Relaxed surfaces of Sc2S3 (C2/m)

Miller indices refer to the conventional cell with roughly a = 19.1 Å, b = 3.7 Å, c = 22.0 Å, beta = 123.3°. A slab's termination, or an adsorbate's site, needn't be the most stable one. Unless it was free, the lattice is the bulk crystal's, which may come from another functional.

A (10-1) slab (36 S and 24 Sc atoms), relaxed in r2SCAN:
60
Lattice="3.6834 0 0 0 19.6928 0 0 0 33.7833" pbc="T T F"
S 0 4.66 7.449
S 0 1.261 8.187
Sc 1.842 3.154 8.174
Sc 1.842 19.325 9.112
S 0 17.682 9.384
S 1.842 7.492 9.51
Sc 0 5.798 9.691
S 1.842 4.066 10.439
S 0 13.377 10.541
Sc 1.842 11.876 11.219
S 0 10.007 11.425
S 1.842 0.085 11.521
Sc 1.842 8.297 11.843
Sc 0 18.011 11.897
S 0 6.396 12.394
S 1.842 16.257 12.406
Sc 0 14.491 12.842
Sc 1.842 4.496 12.996
S 0 2.784 13.361
S 1.842 12.803 13.469
Sc 1.842 1.001 13.924
S 1.842 8.751 14.421
S 0 19.019 14.36
Sc 0 6.999 15.019
S 1.842 5.323 15.297
S 0 14.928 15.435
Sc 1.842 13.248 16.005
S 1.842 1.455 16.431
S 0 11.48 16.43
Sc 1.842 9.706 16.813
Sc 0 19.455 16.971
S 0 8.013 17.352
S 1.842 17.681 17.353
Sc 0 15.913 17.778
S 1.842 14.233 18.348
S 0 4.145 18.486
Sc 1.842 2.469 18.764
S 0 0.717 19.362
S 1.842 10.142 19.423
Sc 0 8.467 19.859
S 0 16.359 20.315
S 1.842 6.684 20.423
Sc 0 4.972 20.787
Sc 1.842 14.67 20.941
S 1.842 3.072 21.389
S 0 12.904 21.377
Sc 0 1.171 21.94
Sc 1.842 11.151 21.887
S 0 9.383 22.262
S 1.842 19.154 22.359
Sc 0 17.285 22.564
S 1.842 15.785 23.242
S 0 5.402 23.345
Sc 1.842 3.67 24.093
S 0 1.977 24.273
S 1.842 11.479 24.4
Sc 0 9.836 24.672
Sc 0 6.315 25.609
S 1.842 8.208 25.596
S 1.842 4.808 26.334

A (20-3) slab (36 S and 24 Sc atoms), relaxed in r2SCAN with the first 31 atoms held:
60
Lattice="3.6834 0 0 1.8417 24.7622 0 0 0 30.6246" pbc="T T F"
S 1.842 6.848 11.78
Sc 3.683 8.662 11.969
S 1.842 10.432 12.129
S 1.842 14.663 12.557
Sc 3.683 16.402 12.696
S 1.842 18.262 12.797
Sc 3.683 19.99 13.106
S 1.842 21.967 13.335
Sc 3.683 23.944 13.564
S 3.683 0.909 13.873
Sc 1.842 2.77 13.974
S 3.683 4.508 14.113
S 3.683 8.74 14.542
Sc 1.842 10.51 14.701
S 3.683 12.324 14.89
Sc 1.842 14.137 15.132
S 3.683 15.919 15.217
S 3.683 19.849 15.563
Sc 1.842 21.49 15.998
S 3.683 23.337 16.083
S 1.842 2.817 16.541
Sc 3.683 4.578 16.701
S 1.842 6.391 16.881
Sc 3.683 8.203 17.061
S 1.842 9.964 17.221
S 1.842 14.206 17.679
Sc 3.683 16.054 17.763
S 1.842 17.695 18.199
S 1.842 21.625 18.544
Sc 3.683 23.407 18.629
S 3.683 0.457 18.872
S 1.842 15.264 7.395
S 1.842 18.756 7.511
Sc 3.683 16.897 7.76
S 1.842 22.207 8.074
Sc 3.683 20.54 8.177
S 3.683 9.275 9.434
S 3.683 12.778 9.62
Sc 1.842 10.898 9.744
Sc 1.842 14.587 9.851
S 3.683 16.379 10.15
S 3.683 20.561 10.612
Sc 1.842 22.454 10.591
S 3.683 24.073 11.091
S 1.842 3.351 11.444
Sc 3.683 4.975 11.731
Sc 1.842 2.323 18.916
S 3.683 3.952 19.222
Sc 1.842 9.969 19.645
S 3.683 8.337 19.667
S 3.683 11.825 20.019
Sc 1.842 13.568 20.221
S 3.683 15.564 20.38
Sc 1.842 17.613 20.714
Sc 1.842 21.236 20.936
S 3.683 19.335 21.068
S 3.683 22.841 21.22
S 1.842 13.517 22.699
Sc 3.683 15.255 22.874
S 1.842 16.939 23.16

A (10-2) slab (36 S and 24 Sc atoms), relaxed in r2SCAN with the first 26 atoms held:
60
Lattice="3.6834 0 0 0 31.9498 0 0 0 26.3633" pbc="T T F"
S 0 17.465 10.926
Sc 0 9.533 11.011
S 0 1.578 11.058
Sc 0 25.657 11.096
Sc 1.842 3.305 11.645
S 1.842 11.215 11.558
S 1.842 27.273 11.781
S 0 21.22 12.136
S 0 4.995 12.193
Sc 0 29.064 12.292
S 1.842 30.729 12.813
S 1.842 15.249 12.946
Sc 1.842 22.723 12.924
Sc 0 17.032 13.439
S 0 24.506 13.417
S 0 9.026 13.55
Sc 1.842 10.691 14.072
S 1.842 2.81 14.17
S 1.842 18.535 14.227
S 0 12.482 14.583
Sc 0 4.5 14.719
S 0 28.54 14.805
S 1.842 6.227 15.306
Sc 1.842 14.098 15.267
S 1.842 22.29 15.437
Sc 1.842 30.222 15.352
S 0 23.072 7.466
S 1.842 16.917 8.017
Sc 1.842 24.654 8.12
S 0 10.692 8.681
Sc 0 18.411 8.693
S 0 26.294 8.703
S 1.842 20.277 8.967
S 1.842 4.467 9.311
Sc 1.842 12.212 9.336
S 0 14.054 9.656
Sc 0 21.877 9.704
Sc 0 5.985 9.976
S 0 30.197 9.95
S 1.842 7.824 10.339
Sc 1.842 15.753 10.345
S 1.842 23.77 10.48
Sc 1.842 31.715 10.593
Sc 0 8.04 15.77
S 0 15.985 15.884
Sc 0 24.002 16.018
S 0 31.931 16.024
Sc 1.842 1.82 16.387
S 1.842 9.558 16.413
Sc 1.842 17.878 16.659
S 1.842 25.701 16.707
Sc 0 27.543 17.027
S 0 3.339 17.052
S 0 19.478 17.396
S 1.842 13.461 17.66
Sc 1.842 21.344 17.67
S 1.842 29.063 17.683
Sc 0 15.101 18.244
S 0 22.838 18.346
S 1.842 16.683 18.897

A (40-5) slab (54 S and 36 Sc atoms), relaxed in r2SCAN with the first 58 atoms held:
90
Lattice="3.6834 0 0 1.8417 43.7128 0 0 0 30.8356" pbc="T T F"
S 1.842 6.212 11.63
S 1.842 2.686 11.683
S 3.683 42.139 11.919
Sc 1.842 40.375 12.047
S 3.683 38.557 12.164
Sc 1.842 36.739 12.281
S 3.683 34.976 12.408
S 3.683 30.716 12.645
S 3.683 27.189 12.697
Sc 1.842 28.879 12.861
S 3.683 23.255 12.994
Sc 1.842 21.483 13.199
S 3.683 19.655 13.254
Sc 1.842 17.834 13.362
S 3.683 16.062 13.492
S 3.683 11.817 13.755
Sc 1.842 10.079 13.9
Sc 1.842 6.472 14.078
S 3.683 8.227 14.103
S 3.683 0.741 14.242
S 3.683 4.484 14.173
Sc 1.842 2.496 14.267
Sc 3.683 42.602 14.445
S 1.842 40.864 14.59
S 1.842 36.619 14.853
Sc 3.683 34.846 14.983
Sc 3.683 31.197 15.146
S 1.842 33.025 15.091
S 1.842 29.425 15.351
Sc 3.683 23.802 15.484
S 1.842 25.491 15.648
S 1.842 21.965 15.7
S 1.842 17.705 15.937
Sc 3.683 15.941 16.064
S 1.842 14.123 16.181
Sc 3.683 12.305 16.298
S 1.842 10.542 16.426
S 1.842 2.755 16.715
S 1.842 6.282 16.662
Sc 3.683 4.445 16.878
S 3.683 42.534 17.011
Sc 1.842 40.762 17.216
S 3.683 38.934 17.271
Sc 1.842 37.113 17.379
S 3.683 35.34 17.509
S 3.683 31.095 17.772
Sc 1.842 29.357 17.917
Sc 1.842 25.75 18.095
S 3.683 27.505 18.12
S 3.683 23.763 18.19
S 3.683 20.02 18.259
Sc 1.842 21.775 18.284
Sc 1.842 18.168 18.462
S 3.683 16.43 18.607
S 3.683 12.185 18.871
Sc 1.842 10.412 19
S 3.683 8.591 19.108
Sc 1.842 6.763 19.163
S 3.683 30.569 7.575
S 3.683 27.118 7.68
Sc 1.842 28.825 7.686
S 3.683 0.321 8.947
S 3.683 3.834 8.92
Sc 1.842 2.198 9.3
S 1.842 40.554 9.463
Sc 3.683 42.214 9.477
S 1.842 36.176 9.728
S 1.842 32.678 9.946
Sc 3.683 30.928 10.027
Sc 3.683 34.574 10.017
S 1.842 25.101 10.136
Sc 3.683 26.858 10.202
S 1.842 28.931 10.198
S 1.842 21.618 10.55
Sc 3.683 23.247 10.57
Sc 3.683 4.525 11.358
S 3.683 5.124 19.434
Sc 3.683 35.271 19.938
S 1.842 36.93 19.978
S 1.842 29.798 20.427
Sc 3.683 31.611 20.427
S 1.842 33.441 20.365
S 1.842 25.585 20.651
S 1.842 22.038 20.76
Sc 3.683 23.723 20.978
Sc 1.842 29.673 22.869
Sc 1.842 26.007 23.048
S 3.683 31.343 22.961
S 3.683 24.379 23.422
S 3.683 27.878 23.413
